Relaxed surfaces of ZrTi3N3 (C2/m)

Miller indices refer to the conventional cell with roughly a = 10.3 Å, b = 3.1 Å, c = 10.5 Å, beta = 103.5°. A slab's termination, or an adsorbate's site, needn't be the most stable one. Unless it was free, the lattice is the bulk crystal's, which may come from another functional.

A (31-2) slab (30 N, 30 Ti and 10 Zr atoms), relaxed in r2SCAN:
70
Lattice="6.9375 0 0 0.996 10.5862 0 0 0 24.1475" pbc="T T F"
Ti 4.6 0.757 7.526
N 2.69 1.32 7.525
N 5.342 2.7 7.508
Zr 0.568 1.951 7.611
N 1.27 4.029 7.635
N 5.217 9.295 7.581
N 6.675 6.584 7.655
N 2.58 7.867 7.667
Zr 7.376 8.633 7.713
Ti 3.302 3.278 7.792
Ti 1.729 6.001 7.806
Ti 3.266 9.832 7.817
Ti 6.205 4.599 7.87
Ti 4.612 7.323 7.88
Ti 2.619 1.35 9.676
N 0.641 1.951 9.79
Zr 5.387 2.475 9.836
N 3.29 3.332 9.807
Ti 6.687 6.628 9.81
Ti 1.228 3.945 9.879
N 6.107 4.616 9.907
N 4.645 7.261 9.894
Ti 2.533 7.923 9.926
N 7.442 8.568 9.919
Zr 5.338 9.4 9.91
N 3.151 9.911 9.855
Ti 4.106 5.248 9.98
Ti 1.18 10.517 9.975
Ti 0.537 2.013 11.886
Zr 3.342 3.149 12.041
N 1.224 3.979 11.99
Ti 4.575 7.286 11.956
N 5.516 2.605 12.084
Ti 6.103 4.596 12.067
N 4.038 5.275 12.08
N 2.572 7.893 12.068
Ti 7.445 8.572 12.08
Zr 3.268 10.019 12.106
N 1.094 10.563 12.064
Ti 2.035 5.882 12.192
N 5.386 9.189 12.157
Ti 5.077 0.569 12.261
Ti 5.43 2.651 14.172
Zr 1.272 3.768 14.237
N 6.106 4.6 14.229
Ti 4.077 5.245 14.222
Ti 2.504 7.92 14.168
N 7.441 8.552 14.241
Zr 0.227 0.107 14.312
N 3.459 3.258 14.293
N 1.964 5.907 14.254
Ti 6.861 6.54 14.338
Ti 5.382 9.223 14.268
N 3.319 9.836 14.34
N 4.973 0.631 14.357
Ti 2.995 1.232 14.471
Ti 3.343 3.336 16.331
Ti 1.998 5.845 16.267
Ti 4.881 7.167 16.342
Ti 7.342 8.569 16.278
Zr 6.171 4.535 16.435
Ti 3.308 9.89 16.356
Zr 5.046 0.63 16.536
N 4.029 5.301 16.48
N 6.872 6.584 16.493
N 5.34 9.139 16.512
N 2.924 1.262 16.623
Ti 1.014 1.825 16.621
N 1.393 3.873 16.566
N 1.268 10.468 16.64

A (102) slab (30 N, 30 Ti and 10 Zr atoms), relaxed in r2SCAN:
70
Lattice="3.0906 0 0 0 25.2164 0 0 0 23.5651" pbc="T T F"
N 1.545 4.806 7.423
N 1.545 8.135 7.511
N 1.545 23.574 7.508
Ti 0 3.486 7.559
N 1.545 11.213 7.565
N 1.545 20.31 7.641
Zr 0 21.887 7.647
Zr 0 6.47 7.717
Ti 0 9.55 7.715
Ti 0 12.526 7.731
N 1.545 17.362 7.68
Ti 0 24.879 7.65
Ti 0 16.077 7.807
Ti 0 18.906 7.964
Zr 1.545 1.502 9.538
N 0 3.144 9.553
Ti 1.545 4.539 9.589
N 0 25.056 9.64
Ti 1.545 8.138 9.668
N 0 9.518 9.699
N 0 12.802 9.698
Ti 1.545 23.577 9.721
Ti 1.545 14.29 9.828
N 0 15.819 9.767
Ti 1.545 17.275 9.844
Ti 1.545 20.621 9.826
N 0 22.048 9.772
Zr 1.545 11.149 9.867
Ti 0 3.113 11.619
Zr 0 6.24 11.57
Ti 0 0.11 11.721
N 1.545 1.587 11.728
N 1.545 4.591 11.675
N 1.545 7.853 11.699
Ti 0 9.252 11.76
Ti 0 12.839 11.805
N 1.545 20.504 11.837
Ti 0 21.981 11.844
N 1.545 14.238 11.866
N 1.545 17.5 11.891
Ti 0 18.978 11.946
Zr 0 15.851 11.995
Ti 1.545 1.47 13.739
Ti 1.545 4.816 13.721
Ti 1.545 7.801 13.737
Zr 1.545 10.942 13.699
N 0 0.043 13.794
N 0 6.272 13.798
Ti 1.545 23.731 13.844
N 0 9.289 13.867
N 0 12.573 13.866
Ti 1.545 13.953 13.897
N 0 22.251 13.925
Ti 1.545 17.552 13.976
N 0 18.947 14.013
Zr 1.545 20.589 14.028
Ti 0 3.185 15.601
Ti 0 6.014 15.758
Ti 0 9.565 15.834
Ti 0 12.541 15.85
Zr 0 15.621 15.848
Zr 0 0.204 15.918
N 1.545 1.781 15.924
N 1.545 4.729 15.885
Ti 0 22.429 15.915
N 1.545 10.878 16
Ti 0 18.605 16.006
N 1.545 13.956 16.054
N 1.545 17.285 16.142
N 1.545 23.734 16.057

A (101) slab (24 N, 24 Ti and 8 Zr atoms), relaxed in r2SCAN:
56
Lattice="3.0906 0 0 0 16.3084 0 0 0 26.9902" pbc="T T F"
Ti 1.545 10.06 7.58
Ti 0 1.927 7.728
N 0 11.355 7.757
N 1.545 3.204 7.919
Zr 1.545 12.845 8.45
Ti 0 4.556 8.594
N 1.545 6.007 8.634
N 0 14.49 8.649
Zr 0 7.531 8.878
Ti 1.545 15.806 9.087
N 1.545 9.173 9.366
N 0 1.099 9.485
Ti 0 10.521 9.79
Ti 1.545 2.492 9.954
Ti 0 13.988 10.744
Ti 1.545 5.789 10.787
N 0 7.174 11.079
N 1.545 15.324 11.088
Ti 1.545 8.644 11.361
Zr 0 0.545 11.627
N 0 10.052 11.828
N 1.545 2.199 11.953
Zr 1.545 11.674 12.128
Ti 0 3.666 12.348
N 1.545 5.16 12.713
N 0 13.214 12.652
Ti 1.545 14.544 13.034
Ti 0 6.558 13.1
Ti 0 9.75 13.891
Ti 1.545 1.764 13.956
N 0 3.094 14.338
N 1.545 11.148 14.277
Ti 0 12.643 14.642
Zr 1.545 4.634 14.862
N 1.545 14.109 15.037
N 0 6.257 15.162
Zr 0 15.764 15.363
Ti 1.545 7.664 15.63
N 1.545 0.984 15.902
N 0 9.134 15.911
Ti 0 2.32 16.247
Ti 1.545 10.519 16.203
Ti 1.545 13.817 17.036
Ti 0 5.787 17.2
N 0 15.21 17.505
N 1.545 7.136 17.624
Ti 1.545 0.502 17.904
Zr 0 8.777 18.112
N 0 1.818 18.341
N 1.545 10.301 18.357
Ti 0 11.752 18.397
Zr 1.545 3.464 18.54
N 1.545 13.104 19.072
N 0 4.953 19.233
Ti 0 14.381 19.263
Ti 1.545 6.249 19.41

A (001) slab (12 N, 12 Ti and 4 Zr atoms), relaxed in r2SCAN:
28
Lattice="3.0906 0 0 -1.5453 5.1611 0 0 0 33.8504" pbc="T T F"
Ti 1.545 0.837 7.626
N 1.545 4.758 7.988
Zr -0.001 3.268 8.599
N 1.545 1.741 9.374
Ti -0.001 0.401 10.034
N -0.001 4.135 10.602
Ti 1.544 2.807 11.153
Ti -0.001 4.833 12.534
N 1.544 3.502 13.093
Ti -0.001 2.115 13.741
N 1.545 0.744 14.311
Zr 1.545 4.442 15.104
N 0 2.914 15.655
Ti 1.545 1.653 16.187
Ti 0 3.509 17.663
N 1.546 2.247 18.196
Zr 0 0.719 18.747
N 0 4.417 19.54
Ti 1.546 3.046 20.109
N 0.001 1.659 20.757
Ti 1.546 0.328 21.316
Ti 0.001 2.354 22.697
N 1.546 1.026 23.249
Ti 1.546 4.76 23.817
N 0.001 3.42 24.477
Zr 1.546 1.893 25.252
N 0.001 0.403 25.863
Ti 0 4.325 26.225
